Relaxed surfaces of Na6SeS5 (P31m)

Miller indices refer to the conventional cell with roughly a = 7.6 Å, c = 5.4 Å. A slab's termination, or an adsorbate's site, needn't be the most stable one. Unless it was free, the lattice is the bulk crystal's, which may come from another functional.

A (11-20) slab (18 Na, 15 S and 3 Se atoms), relaxed in r2SCAN+rVV10 with the first 12 atoms held:
36
Lattice="5.3859 0 0 0 13.1838 0 0 0 25.1905" pbc="T T F"
Na 2.711 6.592 11.216
Na 2.711 2.092 11.398
Na 2.711 11.091 11.398
Se 1.075 0 12.606
S 4.191 0 12.606
S 1.623 4.395 12.606
S 3.772 4.395 12.606
S 1.623 8.789 12.606
S 3.772 8.789 12.606
Na 5.366 6.592 13.673
Na 5.366 2.371 13.975
Na 5.366 10.813 13.975
Na 2.733 0 7.643
Na 2.824 4.474 7.809
Na 2.824 8.71 7.809
Se 1.104 6.592 8.531
S 1.662 2.199 8.794
S 3.835 2.181 8.818
S 1.662 10.985 8.794
S 3.835 11.003 8.818
S 4.23 6.592 8.924
Na 0.008 0 9.894
Na 0.03 4.226 10.165
Na 0.03 8.958 10.165
Na 2.706 0 15.003
Na 2.737 4.531 15.218
Na 2.737 8.653 15.218
S 4.449 6.592 16.267
S 1.594 2.191 16.4
S 1.594 10.993 16.4
S 3.732 2.187 16.456
S 3.732 10.996 16.456
Se 1.359 6.592 16.776
Na 5.38 0 17.176
Na 5.347 4.206 17.444
Na 5.347 8.978 17.444

A (10-10) slab (12 Na, 10 S and 2 Se atoms), relaxed in r2SCAN+rVV10:
24
Lattice="5.3859 0 0 0 7.6117 0 0 0 26.1545" pbc="T T F"
S 3.755 0.003 7.645
S 1.612 0.06 7.614
Na 5.33 2.157 7.64
Na 2.658 5.218 7.78
S 4.161 3.779 9.622
Na 5.381 6.615 9.743
Na 2.7 1.341 9.81
Se 1.065 3.84 9.775
Na 2.756 5.023 11.83
S 1.654 0 12.031
S 3.812 7.605 12.035
Na 0.016 2.417 12.144
Na 0.016 6.223 14.011
S 1.654 3.806 14.123
S 3.812 3.799 14.119
Na 2.756 1.217 14.325
Na 2.7 5.147 16.345
Se 1.065 0.034 16.379
Na 5.381 2.809 16.411
S 4.161 7.584 16.532
Na 2.658 1.412 18.375
S 3.755 3.808 18.509
S 1.612 3.866 18.541
Na 5.33 5.963 18.514

A (11-20) slab (36 Na, 30 S and 6 Se atoms), relaxed in r2SCAN+rVV10 with the first 30 atoms held:
72
Lattice="5.3859 0 0 0 26.3676 0 0 0 26.2375" pbc="T T F"
Na 2.711 6.592 11.216
Na 2.711 19.776 11.216
Na 2.711 2.092 11.398
Na 2.711 11.091 11.398
Na 2.711 15.276 11.398
Na 2.711 24.275 11.398
Se 1.075 0 12.606
S 4.191 0 12.606
S 1.623 4.395 12.606
S 3.772 4.395 12.606
S 1.623 8.789 12.606
S 3.772 8.789 12.606
Se 1.075 13.184 12.606
S 4.191 13.184 12.606
S 1.623 17.578 12.606
S 3.772 17.578 12.606
S 1.623 21.973 12.606
S 3.772 21.973 12.606
Na 5.366 6.592 13.673
Na 5.366 19.776 13.673
Na 5.366 2.371 13.975
Na 5.366 10.813 13.975
Na 5.366 15.555 13.975
Na 5.366 23.996 13.975
Na 2.711 0 15.022
Na 2.711 13.184 15.022
Na 2.711 4.499 15.203
Na 2.711 8.684 15.203
Na 2.711 17.683 15.203
Na 2.711 21.868 15.203
Na 2.751 0.003 7.625
Na 2.848 8.717 7.731
Na 2.841 17.663 7.734
Na 2.851 4.471 7.775
Na 2.839 21.903 7.788
Se 1.118 19.801 8.547
Se 1.132 6.57 8.561
S 1.672 2.201 8.778
S 1.712 10.921 8.832
S 1.711 15.446 8.83
S 1.67 24.183 8.787
S 3.841 24.201 8.837
S 3.841 2.178 8.852
S 4.251 6.568 8.932
S 3.823 10.946 8.877
S 3.817 15.419 8.864
S 4.24 19.801 8.921
Na 0.072 13.183 9.519
Na 0.024 26.362 9.871
Na 0.046 4.23 10.112
Na 0.047 8.964 10.103
Na 0.035 17.423 10.135
Na 0.035 22.132 10.144
S 4.414 19.785 16.265
S 3.759 2.195 16.421
S 3.764 10.978 16.43
S 1.578 15.372 16.419
S 1.579 24.192 16.407
S 1.626 2.203 16.499
Se 1.062 6.584 16.529
S 1.632 10.97 16.532
S 3.714 15.359 16.52
S 3.716 24.202 16.5
S 4.157 6.579 16.694
Se 1.331 19.784 16.763
Na 5.383 13.206 17.184
Na 5.382 26.346 17.202
Na 5.324 17.405 17.438
Na 5.322 22.151 17.438
Na 5.337 4.089 17.549
Na 5.338 9.087 17.542
Na 2.647 6.587 18.982

A (11-20) slab (36 Na, 30 S and 6 Se atoms), relaxed in r2SCAN+rVV10 with the first 30 atoms held:
72
Lattice="5.3859 0 0 0 26.3676 0 0 0 26.2375" pbc="T T F"
Na 2.711 6.592 11.216
Na 2.711 19.776 11.216
Na 2.711 2.092 11.398
Na 2.711 11.091 11.398
Na 2.711 15.276 11.398
Na 2.711 24.275 11.398
Se 1.075 0 12.606
S 4.191 0 12.606
S 1.623 4.395 12.606
S 3.772 4.395 12.606
S 1.623 8.789 12.606
S 3.772 8.789 12.606
Se 1.075 13.184 12.606
S 4.191 13.184 12.606
S 1.623 17.578 12.606
S 3.772 17.578 12.606
S 1.623 21.973 12.606
S 3.772 21.973 12.606
Na 5.366 6.592 13.673
Na 5.366 19.776 13.673
Na 5.366 2.371 13.975
Na 5.366 10.813 13.975
Na 5.366 15.555 13.975
Na 5.366 23.996 13.975
Na 2.711 0 15.022
Na 2.711 13.184 15.022
Na 2.711 4.499 15.203
Na 2.711 8.684 15.203
Na 2.711 17.683 15.203
Na 2.711 21.868 15.203
Na 2.739 0.001 7.624
Na 2.838 8.699 7.737
Na 2.834 17.675 7.738
Na 2.838 4.473 7.784
Na 2.831 21.899 7.791
Se 1.114 6.571 8.573
Se 1.106 19.798 8.563
S 1.67 2.199 8.785
S 3.831 2.177 8.839
S 1.711 10.923 8.833
S 1.71 15.445 8.832
S 1.669 24.178 8.791
S 3.831 24.198 8.831
S 4.256 6.57 8.921
S 3.812 10.945 8.866
S 3.808 15.423 8.861
S 4.249 19.799 8.914
Na 0.066 13.184 9.516
Na 0.017 26.365 9.874
Na 0.037 4.223 10.13
Na 0.038 8.958 10.125
Na 0.031 17.422 10.143
Na 0.03 22.142 10.148
S 4.431 19.782 16.26
S 3.744 2.171 16.446
S 1.586 15.376 16.43
S 1.586 24.184 16.42
S 1.618 2.177 16.476
S 4.058 6.587 16.549
S 1.624 11.001 16.503
S 3.749 11.007 16.454
S 3.713 15.367 16.501
S 3.715 24.193 16.487
Se 1.312 6.585 16.59
Se 1.318 19.781 16.76
Na 5.344 4.217 17.228
Na 5.349 8.963 17.201
Na 5.381 13.209 17.177
Na 5.38 26.345 17.187
Na 5.322 17.403 17.431
Na 5.321 22.153 17.431
Na 2.808 6.663 18.832

A (10-11) slab (36 Na, 30 S and 6 Se atoms), relaxed in r2SCAN+rVV10 with the first 26 atoms held:
72
Lattice="9.3244 0 0 3.1109 13.8976 0 0 0 27.3323" pbc="T T F"
Na 2.556 6.834 11.581
Na 8.774 13.783 11.581
Na 8.446 2.276 12.137
S 10.266 4.59 12.128
Na 5.339 9.225 12.137
S 7.159 11.539 12.128
S 5.531 2.473 12.727
S 2.425 9.422 12.727
Na 2.704 2.532 12.905
Na 8.922 9.481 12.905
S 0.941 0.421 13.519
S 7.159 7.37 13.519
Na 5.093 5.276 13.637
Na 11.311 12.225 13.637
S 2.183 5.145 13.793
S 8.401 12.094 13.793
Na 8.774 5.246 14.428
Na 5.667 12.195 14.428
Se 6.843 3.059 14.485
Se 3.736 10.008 14.485
Na 5.093 0.777 15.138
Na 1.986 7.726 15.138
S 2.183 0.976 15.183
S 8.401 7.925 15.183
Na 8.774 1.276 15.752
Na 5.667 8.225 15.752
Na 5.144 12.471 7.606
S 4.227 10.003 7.948
S 7.306 3.222 7.983
S 2.536 1.168 8.229
Na 5.533 1.156 8.21
Na 2.285 7.948 8.19
S 8.808 8.258 8.376
Na 6.01 7.944 8.61
Na 9.004 1.216 8.738
S 10.29 12.919 9.233
S 4.003 5.979 9.294
Na 1.945 3.887 9.527
S 5.366 10.672 9.644
Na 8.26 10.796 9.565
S 8.455 3.691 9.724
Se 3.56 1.53 10.239
Na 5.674 3.87 10.157
Na 2.552 10.766 10.156
Se 9.874 8.588 10.361
Na 8.224 6.26 10.828
S 5.258 6.558 10.945
S 11.475 13.452 10.949
Na 5.048 13.196 11.102
Na 8.476 10.596 16.241
S 10.288 12.903 16.338
S 4.063 6.028 16.357
Na 2.228 3.612 16.452
S 8.727 3.884 16.905
S 5.753 10.877 17.03
Na 5.751 3.903 17.167
Na 2.711 10.858 17.154
S 4.037 1.718 17.568
Na 8.216 6.51 17.645
S 10.215 8.659 17.664
Na 5.116 13.674 17.759
S 5.341 6.567 18.005
S 11.503 13.451 18.03
Na 8.691 13.599 18.532
Na 2.534 6.399 18.651
Se 9.781 4.349 18.883
Na 7.894 2.196 19.029
Na 4.878 9.097 18.993
Se 6.667 11.408 19.059
S 5.151 2.257 19.314
S 2.159 9.085 19.347
Na 9.022 9.951 19.728

A (10-12) slab (30 Na, 25 S and 5 Se atoms), relaxed in r2SCAN+rVV10 with the first 25 atoms held:
60
Lattice="7.6117 0 0 0 14.2415 0 0 0 28.4394" pbc="T T F"
Na 6.404 4.999 11.781
S 0 7.532 11.893
S 3.806 0.616 12.396
Na 1.068 10.169 12.538
Na 2.416 3.062 12.572
S 3.806 5.498 12.724
S 0 12.824 13.227
Na 6.404 1.125 13.363
Na 5.175 7.973 13.434
Se 3.806 10.582 13.551
S 0 3.622 13.942
Na 1.369 6.261 14.134
Na 2.598 13.138 14.274
S 3.806 1.429 14.386
S 0 8.756 14.889
Na 4.874 4.066 15.031
Na 6.222 11.201 15.065
S 0 13.637 15.217
S 3.806 6.721 15.72
Na 1.369 1.871 15.927
Na 2.598 9.264 15.856
Se 0 4.48 16.044
S 3.806 11.761 16.435
Na 5.175 0.159 16.627
Na 6.404 7.036 16.767
S 3.918 12.905 7.546
Na 1.52 13.951 7.657
S 0.209 11.359 8.251
Na 6.224 13.511 8.591
S 7.47 1.814 8.747
Na 2.694 11.196 9.278
Na 1.198 4.325 9.375
S 3.661 13.84 9.47
Na 6.511 9.338 9.82
S 0.044 6.831 9.872
Na 4.845 2.077 10.098
S 0.028 11.786 10.348
S 3.763 4.725 10.716
Na 2.612 7.279 10.891
Se 7.605 2.319 10.972
Na 1.407 14.069 11.115
S 3.909 9.757 11.395
Na 5.163 12.438 11.637
S 0.028 9.565 16.898
S 3.801 2.641 17.399
Na 1.045 12.329 17.441
Na 2.419 5.014 17.507
S 3.825 7.507 17.735
S 0.074 0.6 18.089
Na 5.154 9.978 18.119
Na 6.389 2.973 18.418
Se 3.615 12.217 18.675
S 0.007 5.609 18.851
Na 1.328 8.072 18.941
Na 2.66 0.788 19.257
S 3.774 3.439 19.396
Na 5.076 5.849 19.828
S 0.118 1.257 20.125
Na 1.196 3.752 20.564
Se 0.067 6.523 20.952

A (0001) slab (12 Na, 10 S and 2 Se atoms), relaxed in r2SCAN+rVV10 with the first 9 atoms held:
24
Lattice="7.6117 0 0 -3.8058 6.5919 0 0 0 25.0438" pbc="T T F"
Na 4.874 0 11.154
Na 1.369 2.371 11.154
Na -2.437 4.221 11.154
Se 0 0 12.248
S 3.806 2.197 12.796
S 0 4.395 12.796
Na 2.416 0 13.884
Na -1.208 2.092 13.884
Na 2.598 4.499 13.884
S 3.806 2.197 7.704
S 0 4.395 7.704
Na 2.508 0 8.473
Na -1.254 2.172 8.473
Na 2.552 4.42 8.473
S 3.806 2.197 9.849
S 0 4.395 9.849
S 0 0 9.963
S 3.806 2.197 15.009
S 0 4.395 15.009
S 0 0 15.35
Na 5.034 0 16.262
Na 1.289 2.232 16.262
Na -2.517 4.36 16.262
Se 0 0 17.644

A (11-21) slab (24 Na, 20 S and 4 Se atoms), relaxed in r2SCAN+rVV10 with the first 21 atoms held:
48
Lattice="9.3244 0 0 0.0042 9.3244 0 0 0 26.9364" pbc="T T F"
Na 7.096 1.126 11.561
Na 1.129 7.096 11.561
S 7.146 4.036 11.759
Na 4.236 4.234 11.807
S 4.039 7.144 11.759
S 0.686 0.686 12
Na 3.513 0.553 12.133
Na 0.555 3.513 12.133
Na 6.773 6.77 12.281
Se 8.704 8.7 13.31
S 5.276 2.167 13.626
S 2.17 5.275 13.626
Na 7.342 3.986 14.669
Na 3.99 7.341 14.669
S 4.035 0.926 14.867
Na 1.125 1.124 14.915
S 0.928 4.034 14.867
S 6.904 6.901 15.108
Na 6.768 0.404 15.241
Na 0.407 6.768 15.241
Na 3.662 3.66 15.389
S 8.268 2.243 7.526
S 2.247 8.267 7.526
Na 4.244 0.843 8.428
Na 0.845 4.244 8.428
S 3.779 3.777 8.729
S 7.119 0.971 8.788
S 0.974 7.118 8.788
Na 7.599 7.595 8.85
Na 0.65 0.65 8.957
Na 6.537 3.629 9.024
Na 3.632 6.536 9.024
Se 2.576 2.575 10.242
S 8.337 5.297 10.509
S 5.301 8.335 10.509
Se 5.683 5.681 16.682
S 8.316 2.148 16.834
S 2.151 8.315 16.834
Na 4.093 0.986 17.699
Na 0.988 4.093 17.699
Na 7.562 7.559 17.687
S 7.115 0.89 18.11
S 0.893 7.115 18.11
S 3.679 3.677 18.159
Na 6.385 3.468 18.366
Na 3.471 6.383 18.366
Na 0.611 0.611 18.572
Se 2.485 2.484 19.715
